Relaxed structures: Fm-3m NiSi2(111) on P63/mmc Ru(10-10)

7 cells of NiSi2(111) on 8 of Ru(10-10), with [1-21] along [2-42-3]; the film is strained by +4.8% and +0.4% in the plane and −1.5% along its normal. The learned potential PET-MAD placed the film on the substrate, for up to three pairs of terminations. DFT then relaxed up to 6 Å on each side of the interface, with the rest of the substrate held and the rest of the film rigid, and the same atoms of each slab alone.

The interface (28 Ni, 80 Ru and 56 Si atoms), relaxed in r2SCAN+rVV10:
164
Lattice="5.3983 4.2669 0 -10.7966 8.5338 0 0 0 35.84" pbc="T T F"
Ru -2.698 3.196 6.839
Ru 0.001 3.196 6.839
Ru 2.7 3.196 6.839
Ru -8.096 7.463 6.839
Ru -5.397 7.463 6.839
Ru -2.698 7.463 6.839
Ru 0.001 7.463 6.839
Ru -5.397 11.73 6.839
Ru -4.047 5.33 7.501
Ru -1.348 5.33 7.501
Ru 1.352 5.33 7.501
Ru 4.051 5.33 7.501
Ru -9.445 9.597 7.501
Ru -6.746 9.597 7.501
Ru -4.047 9.597 7.501
Ru -1.348 9.597 7.501
Ru -1.35 3.199 9.025
Ru 1.349 3.199 9.025
Ru 4.048 3.199 9.025
Ru -6.749 7.466 9.025
Ru -4.049 7.466 9.025
Ru -1.35 7.466 9.025
Ru 1.349 7.466 9.025
Ru -4.05 11.732 9.025
Ru 0 1.065 9.794
Ru -5.399 5.332 9.794
Ru -2.699 5.332 9.794
Ru 0 5.332 9.794
Ru 2.699 5.332 9.794
Ru -8.098 9.598 9.794
Ru -5.399 9.598 9.794
Ru -2.699 9.598 9.794
Ru -2.7 3.2 11.379
Ru -0.001 3.2 11.379
Ru 2.698 3.2 11.379
Ru -8.098 7.466 11.379
Ru -5.399 7.466 11.379
Ru -2.7 7.466 11.379
Ru -0.001 7.466 11.379
Ru -5.399 11.733 11.379
Ru -6.736 5.334 12.15
Ru -4.05 5.328 12.148
Ru -1.351 5.338 12.148
Ru 4.046 5.327 12.141
Ru -6.749 9.604 12.141
Ru -4.047 9.604 12.143
Ru 1.348 1.067 12.166
Ru 1.359 5.335 12.171
Ru -1.345 3.193 13.674
Ru 1.364 3.209 13.724
Ru 4.052 3.208 13.734
Ru -9.43 7.483 13.718
Ru -6.719 7.471 13.738
Ru -4.077 7.458 13.7
Ru -1.338 7.462 13.72
Ru 1.341 7.47 13.745
Ru 0.003 1.08 14.449
Ru -2.694 9.602 14.418
Ru -5.382 5.331 14.53
Ru -2.707 5.321 14.451
Ru 0.008 5.317 14.5
Ru 2.719 5.342 14.475
Ru -8.076 9.614 14.499
Ru -5.393 9.62 14.489
Ru -2.729 7.45 15.921
Ru -2.685 3.207 15.977
Ru -0.03 3.16 15.963
Ru 2.755 3.23 16.018
Ru -8.042 7.491 16.016
Ru -5.379 7.471 16.024
Ru -5.418 11.816 16.005
Ru 0.021 7.458 16.05
Ru -4.007 9.748 16.637
Ru 1.362 1.1 16.753
Ru -1.333 5.24 16.77
Ru 1.335 5.261 16.8
Ru -1.401 9.51 16.759
Ru -6.697 9.646 16.82
Ru -4.038 5.373 16.979
Ru -1.366 1.189 17.37
Si -3.664 2.933 18.106
Si -2.072 6.98 18.09
Si 0.514 2.903 18.247
Si -6.629 11.751 18.175
Si -8.138 8.408 18.381
Si -5.764 5.668 18.719
Si -4.486 9.009 18.69
Si -0.034 5.399 18.839
Ni -1.661 3.664 19.021
Ni 2.165 4.31 19.123
Ni 0.583 0.703 19.209
Ni -2.609 10.513 19.205
Ni -0.21 7.713 19.281
Ni -4.014 6.896 19.372
Ni -6.468 9.841 19.433
Si -1.541 1.527 19.826
Si -3.688 4.661 19.893
Si -4.675 11.312 19.933
Si 2.272 2.17 19.951
Si -6.222 7.66 20.021
Si -2.307 8.37 20.043
Si -1.685 3.832 21.332
Si 2.062 4.452 21.386
Si 0.535 0.779 21.462
Si -0.202 7.48 21.509
Si -2.577 10.543 21.518
Si -4.05 6.857 21.609
Si -6.421 9.931 21.632
Ni -1.514 1.593 22.216
Ni 2.296 2.201 22.291
Ni -3.793 4.605 22.266
Ni 0.033 5.256 22.286
Ni -6.171 7.647 22.299
Ni -2.302 8.315 22.31
Ni -4.628 11.352 22.281
Si 1.817 6.643 22.941
Si 0.226 3.027 22.953
Si 4.057 3.644 22.963
Si -5.894 5.402 22.984
Si -2.03 6.033 22.967
Si -8.261 8.501 22.999
Si -4.397 9.101 23.004
Si -1.578 1.566 24.583
Si 2.278 2.176 24.583
Si -3.892 4.614 24.583
Si -0.036 5.224 24.583
Si -6.205 7.662 24.583
Si -2.349 8.271 24.583
Si -4.663 11.319 24.583
Ni 0.194 2.982 25.295
Ni 4.05 3.592 25.295
Ni -5.976 5.42 25.295
Ni -2.12 6.03 25.295
Ni 1.736 6.639 25.295
Ni -8.29 8.468 25.295
Ni -4.434 9.078 25.295
Si 0.43 0.742 26.048
Si -1.883 3.79 26.048
Si 1.973 4.399 26.048
Si -4.197 6.837 26.048
Si -0.341 7.447 26.048
Si -6.51 9.885 26.048
Si -2.655 10.495 26.048
Si 0.219 2.992 27.654
Si 4.075 3.602 27.654
Si -5.95 5.431 27.654
Si -2.094 6.04 27.654
Si 1.762 6.65 27.654
Si -8.264 8.478 27.654
Si -4.408 9.088 27.654
Ni 0.451 0.752 28.329
Ni -1.862 3.8 28.329
Ni 1.994 4.409 28.329
Ni -4.176 6.848 28.329
Ni -0.32 7.457 28.329
Ni -6.489 9.895 28.329
Ni -2.633 10.505 28.329
Si -1.628 1.557 29.058
Si 2.228 2.167 29.058
Si -3.941 4.605 29.058
Si -0.086 5.215 29.058
Si -6.255 7.653 29.058
Si -2.399 8.262 29.058
Si -4.713 11.31 29.058

The strained slab of Fm-3m NiSi2(111) alone (28 Ni and 56 Si atoms), relaxed in r2SCAN+rVV10:
84
Lattice="5.3983 4.2669 0 -10.7966 8.5338 0 0 0 24" pbc="T T F"
Si 0.37 3.038 6.755
Si 4.226 3.648 6.755
Si -5.8 5.477 6.755
Si -1.944 6.086 6.755
Si 1.912 6.696 6.755
Si -8.113 8.524 6.755
Si -4.258 9.134 6.755
Ni 0.618 0.803 7.448
Ni -1.696 3.851 7.448
Ni 2.16 4.461 7.448
Ni -7.865 6.29 7.448
Ni -4.009 6.899 7.448
Ni -0.153 7.509 7.448
Ni -6.323 9.947 7.448
Si -1.461 1.612 8.109
Si 2.395 2.221 8.109
Si -3.774 4.659 8.109
Si 0.082 5.269 8.109
Si -6.088 7.707 8.109
Si -2.232 8.317 8.109
Si -4.545 11.365 8.109
Si 0.604 0.803 9.721
Si -1.709 3.851 9.721
Si 2.147 4.46 9.721
Si -7.879 6.289 9.721
Si -4.023 6.899 9.721
Si -0.167 7.508 9.721
Si -6.336 9.947 9.721
Ni -1.47 1.613 10.463
Ni 2.386 2.222 10.463
Ni -3.783 4.66 10.464
Ni 0.073 5.27 10.464
Ni -6.097 7.708 10.464
Ni -2.241 8.318 10.463
Ni -4.555 11.366 10.463
Si 0.306 3.028 11.208
Si 4.162 3.637 11.208
Si -5.864 5.466 11.208
Si -2.008 6.075 11.208
Si 1.848 6.685 11.208
Si -8.178 8.514 11.208
Si -4.322 9.123 11.208
Si -1.492 1.6 12.797
Si 2.364 2.209 12.797
Si -3.805 4.648 12.797
Si 0.051 5.257 12.797
Si -6.119 7.696 12.797
Si -2.263 8.305 12.797
Si -4.576 11.353 12.797
Ni 0.28 3.016 13.508
Ni 4.136 3.625 13.508
Ni -5.89 5.454 13.508
Ni -2.034 6.064 13.508
Ni 1.822 6.673 13.508
Ni -8.203 8.502 13.508
Ni -4.347 9.111 13.508
Si 0.516 0.776 14.261
Si -1.797 3.823 14.261
Si 2.059 4.433 14.261
Si -4.111 6.871 14.261
Si -0.255 7.481 14.261
Si -6.424 9.919 14.261
Si -2.568 10.529 14.261
Si 0.305 3.026 15.868
Si 4.161 3.636 15.868
Si -5.864 5.464 15.868
Si -2.008 6.074 15.868
Si 1.848 6.683 15.868
Si -8.178 8.512 15.868
Si -4.322 9.122 15.868
Ni 0.537 0.786 16.542
Ni -1.776 3.833 16.542
Ni 2.08 4.443 16.542
Ni -4.09 6.881 16.542
Ni -0.234 7.491 16.542
Ni -6.403 9.929 16.542
Ni -2.547 10.539 16.542
Si -1.542 1.591 17.271
Si 2.314 2.2 17.271
Si -3.855 4.639 17.271
Si 0.001 5.248 17.271
Si -6.169 7.686 17.271
Si -2.313 8.296 17.271
Si -4.626 11.344 17.271
